Relaxed crystal structures

LaNb3Ga2B4 (P-6m2), relaxed in r2SCAN:
{"group": "P-6m2", "cell": {"a": 3.136, "c": 16.232}, "sites": [["La", "1a", 0, 0, 0], ["Nb", "1b", 0, 0, 0.5], ["Nb", "2g", 0, 0, 0.3022], ["Ga", "2h", "1/3", "2/3", 0.1671], ["B", "2h", "1/3", "2/3", 0.3976], ["B", "2i", "2/3", "1/3", 0.3973]]}

LaNb3Ga2B4 (C2/m), relaxed in r2SCAN:
{"group": "C2/m", "cell": {"a": 4.463, "b": 29.779, "c": 4.471, "beta": 92.73}, "sites": [["La", "4g", 0, 0.1833, 0], ["Nb", "4i", 0.2466, 0, 0.7533], ["Nb", "4h", 0, 0.0892, 0.5], ["Nb", "4g", 0, 0.4107, 0], ["Ga", "4h", 0, 0.3548, 0.5], ["Ga", "4h", 0, 0.2686, 0.5], ["B", "8j", 0.2486, 0.0315, 0.2484], ["B", "4g", 0, 0.0634, 0], ["B", "4h", 0, 0.4394, 0.5]]}

LaNb3Ga2B4 (Pmmm), relaxed in r2SCAN:
{"group": "Pmmm", "cell": {"a": 3.141, "b": 3.319, "c": 13}, "sites": [["La", "1a", 0, 0, 0], ["Nb", "1d", 0.5, 0, 0.5], ["Nb", "2q", 0, 0, 0.2998], ["Ga", "2t", 0.5, 0.5, 0.172], ["B", "2r", 0, 0.5, 0.4293], ["B", "2t", 0.5, 0.5, 0.3591]]}

LaNb6Ga4B8 (Cmmm), no spin, relaxed in r2SCAN:
{"group": "Cmmm", "cell": {"a": 6.216, "b": 6.568, "c": 12.933}, "sites": [["La", "2a", 0, 0, 0], ["Nb", "4h", 0.2499, 0, 0.5], ["Nb", "4k", 0, 0, 0.2979], ["Nb", "4l", 0, 0.5, 0.2979], ["Ga", "8m", 0.25, 0.25, 0.1674], ["B", "8n", 0, 0.2501, 0.4285], ["B", "8m", 0.25, 0.25, 0.3576]]}

LaNb3Ga2B4 (P2/c), relaxed in r2SCAN:
{"group": "P2/c", "cell": {"a": 4.529, "b": 58.12, "c": 4.497, "beta": 92.29}, "sites": [["La", "2e", 0, 0.2762, 0.25], ["La", "2e", 0, 0.6583, 0.25], ["La", "2e", 0, 0.4049, 0.25], ["La", "2e", 0, 0.5316, 0.25], ["Nb", "2e", 0, 0.0159, 0.25], ["Nb", "2f", 0.5, 0.9841, 0.25], ["Nb", "2e", 0, 0.1062, 0.25], ["Nb", "2f", 0.5, 0.8938, 0.25], ["Nb", "4g", 0.2501, 0.061, 0.5001], ["Nb", "2e", 0, 0.8623, 0.25], ["Nb", "2f", 0.5, 0.1377, 0.25], ["Nb", "2e", 0, 0.772, 0.25], ["Nb", "2f", 0.5, 0.228, 0.25], ["Nb", "4g", 0.2484, 0.1829, 0.0014], ["Ga", "2f", 0.5, 0.7431, 0.25], ["Ga", "2f", 0.5, 0.6994, 0.25], ["Ga", "2f", 0.5, 0.3206, 0.25], ["Ga", "2f", 0.5, 0.3633, 0.25], ["Ga", "2f", 0.5, 0.6161, 0.25], ["Ga", "2f", 0.5, 0.5735, 0.25], ["Ga", "2f", 0.5, 0.447, 0.25], ["Ga", "2f", 0.5, 0.4897, 0.25], ["B", "2e", 0, 0.9711, 0.25], ["B", "2f", 0.5, 0.0288, 0.25], ["B", "2e", 0, 0.9069, 0.25], ["B", "2f", 0.5, 0.0931, 0.25], ["B", "4g", 0.25, 0.0453, 0], ["B", "4g", 0.25, 0.0767, 0], ["B", "2e", 0, 0.1507, 0.25], ["B", "2f", 0.5, 0.8491, 0.25], ["B", "2e", 0, 0.2153, 0.25], ["B", "2f", 0.5, 0.786, 0.25], ["B", "4g", 0.2498, 0.1673, 0.4998], ["B", "4g", 0.2491, 0.199, 0.4993]]}

LaNb3Ga2B4 (P2/c), relaxed in r2SCAN:
{"group": "P2/c", "cell": {"a": 4.529, "b": 58.17, "c": 4.497, "beta": 92.4}, "sites": [["La", "2e", 0, 0.2764, 0.25], ["La", "2e", 0, 0.6582, 0.25], ["La", "2e", 0, 0.405, 0.25], ["La", "2e", 0, 0.5316, 0.25], ["Nb", "2e", 0, 0.016, 0.25], ["Nb", "2f", 0.5, 0.984, 0.25], ["Nb", "4g", 0.2501, 0.0609, 0.5001], ["Nb", "2e", 0, 0.1074, 0.25], ["Nb", "2f", 0.5, 0.8926, 0.25], ["Nb", "4g", 0.2502, 0.1522, 0.5002], ["Nb", "4g", 0.2489, 0.1843, 0.0009], ["Nb", "2e", 0, 0.7717, 0.25], ["Nb", "2f", 0.5, 0.2283, 0.25], ["Ga", "2f", 0.5, 0.7432, 0.25], ["Ga", "2f", 0.5, 0.6993, 0.25], ["Ga", "2f", 0.5, 0.3208, 0.25], ["Ga", "2f", 0.5, 0.3634, 0.25], ["Ga", "2f", 0.5, 0.6161, 0.25], ["Ga", "2f", 0.5, 0.5734, 0.25], ["Ga", "2f", 0.5, 0.4471, 0.25], ["Ga", "2f", 0.5, 0.4897, 0.25], ["B", "2e", 0, 0.9713, 0.25], ["B", "2f", 0.5, 0.0287, 0.25], ["B", "4g", 0.2499, 0.0453, 0], ["B", "4g", 0.25, 0.0765, 0], ["B", "2e", 0, 0.9081, 0.25], ["B", "2f", 0.5, 0.0919, 0.25], ["B", "2e", 0, 0.8769, 0.25], ["B", "2f", 0.5, 0.1231, 0.25], ["B", "4g", 0.2499, 0.1396, 0.0001], ["B", "4g", 0.2491, 0.1981, 0.4992], ["B", "2e", 0, 0.2148, 0.25], ["B", "2f", 0.5, 0.7864, 0.25]]}

LaNb3Ga2B6 (C2/m), no spin, relaxed in r2SCAN:
{"group": "C2/m", "cell": {"a": 4.468, "b": 32.032, "c": 4.5, "beta": 91.95}, "sites": [["La", "4h", 0, 0.1798, 0.5], ["Nb", "4i", 0.2494, 0, 0.7496], ["Nb", "4h", 0, 0.0822, 0.5], ["Nb", "4g", 0, 0.4172, 0], ["Ga", "4g", 0, 0.3391, 0], ["Ga", "4g", 0, 0.2648, 0], ["B", "8j", 0.2503, 0.0281, 0.2487], ["B", "4g", 0, 0.0582, 0], ["B", "4h", 0, 0.4423, 0.5], ["B", "4g", 0, 0.1143, 0], ["B", "4h", 0, 0.3868, 0.5]]}

LaGa2 (I41/amd), no spin, relaxed in r2SCAN:
{"group": "I4_1/amd", "origin": 1, "cell": {"a": 4.362, "c": 15.004}, "sites": [["La", "4a", 0, 0, 0], ["Ga", "8e", 0, 0, 0.417]]}

LaNb3Ga2B4 (P2/c), no spin, relaxed in r2SCAN:
{"group": "P2/c", "cell": {"a": 4.529, "b": 58.121, "c": 4.497, "beta": 92.29}, "sites": [["La", "2e", 0, 0.0316, 0.25], ["La", "2e", 0, 0.1583, 0.25], ["La", "2e", 0, 0.7762, 0.25], ["La", "2e", 0, 0.9049, 0.25], ["Nb", "2e", 0, 0.272, 0.25], ["Nb", "2e", 0, 0.3623, 0.25], ["Nb", "2e", 0, 0.5159, 0.25], ["Nb", "2e", 0, 0.6062, 0.25], ["Nb", "2f", 0.5, 0.3938, 0.25], ["Nb", "2f", 0.5, 0.4841, 0.25], ["Nb", "2f", 0.5, 0.6377, 0.25], ["Nb", "2f", 0.5, 0.728, 0.25], ["Nb", "4g", 0.2484, 0.3171, 0.5014], ["Nb", "4g", 0.2501, 0.439, 0.0001], ["Ga", "2f", 0.5, 0.0735, 0.25], ["Ga", "2f", 0.5, 0.1161, 0.25], ["Ga", "2f", 0.5, 0.1994, 0.25], ["Ga", "2f", 0.5, 0.2431, 0.25], ["Ga", "2f", 0.5, 0.8206, 0.25], ["Ga", "2f", 0.5, 0.8633, 0.25], ["Ga", "2f", 0.5, 0.947, 0.25], ["Ga", "2f", 0.5, 0.9897, 0.25], ["B", "2e", 0, 0.4069, 0.25], ["B", "2e", 0, 0.4711, 0.25], ["B", "2e", 0, 0.6507, 0.25], ["B", "2e", 0, 0.7153, 0.25], ["B", "2f", 0.5, 0.286, 0.25], ["B", "2f", 0.5, 0.3492, 0.25], ["B", "2f", 0.5, 0.5288, 0.25], ["B", "2f", 0.5, 0.5931, 0.25], ["B", "4g", 0.2491, 0.301, 0.9993], ["B", "4g", 0.2498, 0.3327, 0.9998], ["B", "4g", 0.25, 0.4233, 0.5], ["B", "4g", 0.25, 0.4547, 0.5]]}

LaNb3Ga2B4 (C2/c), relaxed in r2SCAN:
{"group": "C2/c", "cell": {"a": 6.223, "b": 58.655, "c": 4.486, "beta": 133.62}, "sites": [["La", "4e", 0, 0.0314, 0.25], ["La", "4e", 0, 0.9032, 0.25], ["Nb", "4e", 0, 0.1447, 0.25], ["Nb", "4e", 0, 0.2344, 0.25], ["Nb", "4e", 0, 0.6446, 0.25], ["Nb", "4e", 0, 0.7344, 0.25], ["Nb", "8f", 0.2483, 0.1894, 0.2468], ["Ga", "4e", 0, 0.3841, 0.25], ["Ga", "4e", 0, 0.4275, 0.25], ["Ga", "4e", 0, 0.5102, 0.25], ["Ga", "4e", 0, 0.5526, 0.25], ["B", "4e", 0, 0.2787, 0.25], ["B", "4e", 0, 0.3413, 0.25], ["B", "4e", 0, 0.7786, 0.25], ["B", "4e", 0, 0.8427, 0.25], ["B", "8f", 0.2491, 0.1735, 0.75], ["B", "8f", 0.2499, 0.205, 0.75]]}
